Relaxed structures from a DFT study of the aqueous cleavage of the Si-N bond of Si(NH2)2F-N(SiH3)2 (a cluster model of silicon nitride) by H3PO4; 3 further explicit waters

They can include metastable forms and fragments. Learned potentials proposed many of the starting structures.

The reactants' complex (1 F, 19 H, 3 N, 7 O, 1 P and 3 Si atoms, singlet), relaxed in B3LYP-D4 in a continuum of water:
34
pbc="F F F"
N -2.271 -0.262 3.033
Si -1.421 0.833 2.099
N -2.36 1.042 0.58
F -1.388 2.357 2.64
N 0.19 0.402 1.805
Si 1.474 1.605 1.942
Si 0.629 -1.28 1.515
O -0.734 1.99 -1.368
P 0.146 0.94 -1.984
O 0.303 1.207 -3.57
O 1.602 1.137 -1.384
O -0.301 -0.495 -1.883
O -2.668 -1.308 -0.903
O 3.351 -0.723 -2.032
O 1.365 -2.546 -2.366
H -3.287 -0.333 3.011
H -1.875 -0.68 3.873
H -2.621 0.122 0.139
H -3.225 1.583 0.701
H 2.733 0.959 1.513
H 1.617 2.032 3.356
H 1.177 2.796 1.119
H 1.039 -1.931 2.785
H -0.541 -1.997 0.968
H 1.762 -1.333 0.571
H -1.772 1.523 -0.166
H 0.567 2.116 -3.79
H 2.282 0.442 -1.651
H -1.791 -1.073 -1.308
H -2.495 -2.102 -0.376
H 2.73 -1.481 -2.192
H 3.778 -0.554 -2.885
H 0.702 -1.831 -2.175
H 1.304 -3.158 -1.617

The products' complex (1 F, 19 H, 3 N, 7 O, 1 P and 3 Si atoms, singlet), relaxed in B3LYP-D4 in a continuum of water:
34
pbc="F F F"
N -1.055 -0.116 2.516
Si 0.419 -1.053 1.713
N 1.907 -2.007 0.993
F 0.833 -1.57 3.205
N -0.888 0.048 -2.31
Si -0.715 1.111 -3.687
Si -2.301 -0.939 -2.025
O 1.128 0.358 1.245
P 0.916 1.745 0.47
O -0.598 1.664 -0.043
O 1.868 1.748 -0.69
O 0.992 2.857 1.471
O -0.559 -1.971 0.757
O 1.93 -0.805 -1.654
O 0.078 2.147 3.93
H -0.71 0.622 3.163
H -1.682 -0.725 3.052
H 2.786 -1.76 1.458
H 0.002 -0.427 -2.086
H -0.624 0.377 -4.977
H 0.516 1.915 -3.512
H -1.902 1.997 -3.736
H -2.007 -2.374 -2.252
H -3.36 -0.49 -2.962
H -2.8 -0.774 -0.636
H -1.63 0.369 1.817
H -0.726 1.106 -0.865
H 1.809 -3.025 1.062
H 2.021 -1.763 -0.009
H -1.52 -1.861 0.811
H 2.017 0.143 -1.378
H 2.551 -0.926 -2.387
H 0.844 1.919 4.478
H 0.46 2.458 3.069

An intermediate (1 F, 19 H, 3 N, 7 O, 1 P and 3 Si atoms, singlet), relaxed in B3LYP-D4 in a continuum of water:
34
pbc="F F F"
N 0.052 1.571 -1.248
Si -0.739 -0.078 -0.827
N -1.291 -0.396 0.782
F -2.242 0.679 -1.192
N -0.851 -1.142 -2.201
Si 0.238 -2.498 -2.348
Si -2.088 -0.854 -3.399
O 3.101 -1.802 0.042
P 2.064 -0.879 0.56
O 2.711 0.516 0.919
O 1.41 -1.444 1.882
O 0.922 -0.636 -0.454
O 1.027 0.131 3.9
O 1.151 2.6 1.198
O -0.859 1.618 2.646
H -0.594 2.215 -1.714
H 0.423 2.06 -0.408
H -2.297 -0.508 0.893
H -0.792 -1.101 1.322
H 0.339 -3.273 -1.089
H 1.598 -2.121 -2.803
H -0.33 -3.41 -3.374
H -3.46 -1.163 -2.925
H -1.809 -1.746 -4.553
H -2.058 0.538 -3.909
H 0.406 2.421 1.829
H 0.276 0.707 3.612
H -1.101 0.944 1.945
H -1.684 2.037 2.935
H 0.696 -0.368 4.663
H 0.859 1.438 -1.868
H 1.546 3.448 1.447
H 1.272 -0.81 2.667
H 2.103 1.307 1.068

An intermediate (1 F, 19 H, 3 N, 7 O, 1 P and 3 Si atoms, singlet), relaxed in B3LYP-D4 in a continuum of water:
34
pbc="F F F"
N 0.62 -1.129 1.682
Si 0.852 0.452 0.555
N 1.179 2.037 -0.519
F 1.591 1.23 1.883
N -0.801 1.064 1.024
Si -0.929 2.149 2.363
Si -2.197 0.529 0.158
O 0.124 -0.378 -0.843
P 0.467 -1.322 -2.017
O 0.375 -0.681 -3.358
O 1.897 -1.912 -1.696
O -0.538 -2.534 -1.968
O -0.812 -3.492 0.463
O -0.177 2.002 -3.181
O 2.422 -0.181 0.043
H 1.516 -1.528 1.975
H 0.105 -0.902 2.536
H 0.654 2.035 -1.411
H 0.912 2.891 -0.023
H -0.122 3.387 2.182
H -2.343 2.583 2.511
H -0.534 1.542 3.664
H -2.385 -0.944 0.172
H -2.263 0.985 -1.255
H -3.401 1.099 0.826
H 0.101 -1.892 1.223
H -1.741 -3.571 0.734
H 2.326 -1.322 -0.973
H -0.419 -4.363 0.635
H -0.647 -2.951 -1.058
H -1.121 2.056 -2.966
H -0.008 1.036 -3.298
H 2.168 2.132 -0.761
H 3.129 -0.108 0.697

An intermediate (1 F, 19 H, 3 N, 7 O, 1 P and 3 Si atoms, singlet), relaxed in B3LYP-D4 in a continuum of water:
34
pbc="F F F"
N -0.044 -1.659 1.39
Si 0.826 -0.328 0.24
N 1.883 0.184 1.766
F 1.98 -1.516 -0.132
N -0.297 -0.982 -1.261
Si -0.516 0.299 -2.53
Si 0.182 -2.58 -1.959
O -0.43 0.767 0.614
P -1.137 1.581 1.76
O -2.57 1.13 1.875
O -1.155 3.073 1.169
O -0.294 1.518 3.01
O 1.191 3.426 -0.068
O -2.73 -1.115 0.328
O 1.577 0.837 -0.787
H 0.386 -2.587 1.342
H -1.044 -1.762 1.157
H 2.648 0.805 1.486
H 2.314 -0.602 2.263
H -1.684 -0.166 -3.319
H -0.823 1.613 -1.951
H 0.671 0.296 -3.406
H 0.236 -3.576 -0.873
H -0.88 -2.949 -2.923
H 1.464 -2.428 -2.669
H -1.248 -1.102 -0.851
H -0.028 -1.39 2.379
H -0.29 3.303 0.719
H 1.139 3.973 -0.866
H 1.369 2.505 -0.392
H -2.801 -0.299 0.889
H -3.599 -1.54 0.341
H 1.293 0.709 2.443
H 2.413 0.559 -1.185

An intermediate (1 F, 19 H, 3 N, 7 O, 1 P and 3 Si atoms, singlet), relaxed in B3LYP-D4 in a continuum of water:
34
pbc="F F F"
N -0.379 1.486 1.727
Si 0.296 0.794 0.052
N 0.534 0.099 -1.737
F -0.715 1.88 -0.647
N 1.927 1.322 0.272
Si 3.031 0.236 1.084
Si 2.418 2.892 -0.313
O -2.352 -1.464 0.632
P -0.996 -1.78 1.226
O -0.462 -3.18 0.696
O -0.863 -1.754 2.71
O 0.048 -0.754 0.561
O -3.27 0.922 1.592
O -2.125 -1.132 -2.036
O -0.481 -3.315 -1.951
H -0.196 2.489 1.829
H 0.039 1.025 2.542
H 1.225 -0.657 -1.765
H -0.356 -0.297 -2.082
H 4.333 0.923 1.232
H 2.511 -0.131 2.425
H 3.22 -1.013 0.305
H 3.873 3.051 -0.102
H 1.692 3.973 0.402
H 2.107 3.02 -1.76
H 0.835 0.806 -2.414
H -2.96 -1.066 -2.52
H -0.891 -4.122 -2.3
H -3.638 1.434 0.857
H -2.357 -1.225 -1.074
H -1.123 -2.588 -2.144
H -1.408 1.366 1.801
H -0.472 -3.28 -0.306
H -3.044 0.04 1.203

An intermediate (1 F, 19 H, 3 N, 7 O, 1 P and 3 Si atoms, singlet), relaxed in B3LYP-D4 in a continuum of water:
34
pbc="F F F"
N -0.165 -1.194 1
Si -0.298 0.719 0.747
N -0.673 2.603 0.5
F -0.773 0.872 2.362
N 1.439 0.999 1.08
Si 1.953 1.306 2.705
Si 2.559 0.935 -0.243
O -0.056 0.539 -0.949
P -0.804 0.274 -2.317
O 0.111 -0.79 -3.066
O -2.154 -0.354 -1.958
O -0.845 1.507 -3.157
O -2.033 -2.783 -0.757
O 0.419 -3.128 -1.876
O -2.179 0.466 0.429
H -0.122 -1.438 1.993
H 0.699 -1.547 0.578
H -1.634 2.791 0.199
H -0.526 3.137 1.362
H 1.669 0.174 3.626
H 1.324 2.523 3.284
H 3.422 1.525 2.718
H 2.589 -0.389 -0.918
H 2.324 1.98 -1.273
H 3.925 1.169 0.297
H 0.251 -1.665 -2.589
H -0.929 -1.749 0.587
H -2.707 0.017 1.108
H -0.449 -3.162 -1.403
H -2.792 -3.366 -0.905
H 1.092 -3.102 -1.178
H -2.203 -1.958 -1.277
H -0.056 3.011 -0.209
H -2.379 0.077 -0.499

A reactant or product on its own (1 F, 6 H, 2 N, 4 O, 1 P and 1 Si atoms, singlet), relaxed in B3LYP-D4 in a continuum of water:
15
pbc="F F F"
N -2.269 0.539 -0.86
Si -0.936 -0.25 -0.27
N -0.741 -0.244 1.545
F -1.04 -1.819 -0.547
O 0.448 0.386 -0.796
P 2.009 0.385 -0.282
O 2.608 -0.897 -1.04
O 1.981 0.038 1.174
O 2.625 1.645 -0.77
H -2.269 1.536 -1.068
H -3.202 0.131 -0.853
H -1.146 0.591 1.991
H 0.293 -0.227 1.741
H 2.787 -0.751 -1.984
H -1.15 -1.062 2.018
